Relaxed surfaces of GdNi3Co4O12 (Im-3)

Miller indices refer to the conventional cell with roughly a = 7.1 Å. A slab's termination, or an adsorbate's site, needn't be the most stable one. Unless it was free, the lattice is the bulk crystal's, which may come from another functional.

A (100) slab with H added as an adsorbate (12 Co, 3 Gd, 1 H, 9 Ni and 36 O atoms, net moment 5.3 μB), relaxed in RPBE with the first 34 atoms held:
61
Lattice="7.1981 0 0 0 7.2196 0 0 0 26.2241" pbc="T T F"
O 3.32 2.17 6.229
O 3.32 5.05 6.229
O 0.747 0 6.658
Co 1.974 1.348 6.782
Co 1.974 5.872 6.782
O 5.239 0 7.252
Gd 3.941 3.61 8.003
Ni 3.708 0 8.129
Ni 6.812 0 8.181
O 1.474 2.366 8.212
Ni 0.069 3.61 8.217
O 1.474 4.854 8.212
O 5.976 2.312 8.315
O 5.976 4.908 8.315
O 3.673 1.541 9.327
O 3.673 5.678 9.327
O 1.325 0 9.475
O 5.951 0 9.81
Co 1.878 1.813 9.989
Co 1.878 5.406 9.989
Co 5.453 1.854 10.085
Co 5.453 5.365 10.085
O 4.883 3.61 10.449
O 2.317 3.61 10.52
O 0.065 2.18 10.638
O 0.065 5.04 10.638
Gd 0.121 0 11.862
Ni 3.622 0 11.862
O 2.257 1.241 11.862
O 4.926 1.313 11.862
Ni 0.123 3.61 11.862
Ni 3.616 3.61 11.862
O 4.926 5.907 11.862
O 2.257 5.979 11.862
O 0.067 2.18 13.095
O 0.06 5.046 13.086
O 2.285 3.615 13.167
O 4.879 3.597 13.277
Co 5.46 1.841 13.645
Co 1.883 1.85 13.74
Co 5.455 5.347 13.653
Co 1.866 5.386 13.73
O 5.979 7.207 13.915
O 1.389 0.028 14.333
O 3.678 1.558 14.374
O 3.664 5.643 14.38
O 6.017 2.242 15.43
O 5.937 4.833 15.408
Ni 6.853 0.071 15.531
O 1.533 2.406 15.546
Ni 0.072 3.583 15.512
O 1.414 4.884 15.507
Ni 3.514 7.211 15.451
Gd 3.934 3.605 15.751
O 5.182 7.145 16.494
Co 2.022 1.349 16.981
Co 1.909 5.881 16.957
O 0.724 0.066 17.098
H 5.123 0.689 17.103
O 3.465 2.074 17.48
O 3.212 4.995 17.518

A (100) slab with Cl added as an adsorbate (1 Cl, 12 Co, 3 Gd, 9 Ni and 36 O atoms, net moment 3.9 μB), relaxed in RPBE with the first 34 atoms held:
61
Lattice="7.1981 0 0 0 7.2196 0 0 0 26.2241" pbc="T T F"
O 3.32 2.17 6.229
O 3.32 5.05 6.229
O 0.747 0 6.658
Co 1.974 1.348 6.782
Co 1.974 5.872 6.782
O 5.239 0 7.252
Gd 3.941 3.61 8.003
Ni 3.708 0 8.129
Ni 6.812 0 8.181
O 1.474 2.366 8.212
Ni 0.069 3.61 8.217
O 1.474 4.854 8.212
O 5.976 2.312 8.315
O 5.976 4.908 8.315
O 3.673 1.541 9.327
O 3.673 5.678 9.327
O 1.325 0 9.475
O 5.951 0 9.81
Co 1.878 1.813 9.989
Co 1.878 5.406 9.989
Co 5.453 1.854 10.085
Co 5.453 5.365 10.085
O 4.883 3.61 10.449
O 2.317 3.61 10.52
O 0.065 2.18 10.638
O 0.065 5.04 10.638
Gd 0.121 0 11.862
Ni 3.622 0 11.862
O 2.257 1.241 11.862
O 4.926 1.313 11.862
Ni 0.123 3.61 11.862
Ni 3.616 3.61 11.862
O 4.926 5.907 11.862
O 2.257 5.979 11.862
O 0.084 2.196 13.095
O 0.084 5.024 13.095
O 4.919 3.61 13.233
O 2.392 3.61 13.297
Co 5.463 1.862 13.627
Co 5.463 5.358 13.627
Co 1.878 1.804 13.756
Co 1.878 5.416 13.756
O 5.945 0 13.882
O 1.286 0 14.192
O 3.675 1.502 14.381
O 3.675 5.718 14.381
O 5.988 2.321 15.37
O 5.988 4.899 15.37
Ni 6.879 0 15.453
Ni 0.098 3.61 15.491
Ni 3.775 0 15.61
O 1.503 2.324 15.578
Gd 3.822 3.61 15.608
O 1.503 4.896 15.578
O 5.324 0 16.447
O 0.736 0 16.943
Co 2.048 1.315 17.098
Co 2.048 5.905 17.098
O 3.385 2.265 17.425
O 3.385 4.954 17.425
Cl 2.464 0 18.953

A (100) slab (12 Co, 3 Gd, 9 Ni and 36 O atoms, net moment 4.5 μB), relaxed in RPBE with the first 34 atoms held:
60
Lattice="7.1981 0 0 0 7.2196 0 0 0 26.2241" pbc="T T F"
O 3.32 2.17 6.229
O 3.32 5.05 6.229
O 0.747 0 6.658
Co 1.974 1.348 6.782
Co 1.974 5.872 6.782
O 5.239 0 7.252
Gd 3.941 3.61 8.003
Ni 3.708 0 8.129
Ni 6.812 0 8.181
O 1.474 2.366 8.212
Ni 0.069 3.61 8.217
O 1.474 4.854 8.212
O 5.976 2.312 8.315
O 5.976 4.908 8.315
O 3.673 1.541 9.327
O 3.673 5.678 9.327
O 1.325 0 9.475
O 5.951 0 9.81
Co 1.878 1.813 9.989
Co 1.878 5.406 9.989
Co 5.453 1.854 10.085
Co 5.453 5.365 10.085
O 4.883 3.61 10.449
O 2.317 3.61 10.52
O 0.065 2.18 10.638
O 0.065 5.04 10.638
Gd 0.121 0 11.862
Ni 3.622 0 11.862
O 2.257 1.241 11.862
O 4.926 1.313 11.862
Ni 0.123 3.61 11.862
Ni 3.616 3.61 11.862
O 4.926 5.907 11.862
O 2.257 5.979 11.862
O 0.066 2.18 13.087
O 0.066 5.04 13.087
O 2.323 3.61 13.209
O 4.888 3.61 13.27
Co 5.453 1.854 13.639
Co 5.453 5.365 13.639
Co 1.879 1.814 13.734
Co 1.879 5.406 13.734
O 5.953 0 13.914
O 1.33 0 14.252
O 3.674 1.542 14.396
O 3.674 5.678 14.396
O 5.975 2.312 15.409
O 5.975 4.907 15.409
Ni 6.811 0 15.544
O 1.473 2.366 15.512
Ni 0.068 3.61 15.507
O 1.473 4.854 15.512
Ni 3.706 0 15.595
Gd 3.94 3.61 15.724
O 5.237 0 16.471
Co 1.97 1.349 16.943
Co 1.97 5.871 16.943
O 0.743 0 17.068
O 3.317 2.171 17.496
O 3.317 5.049 17.496
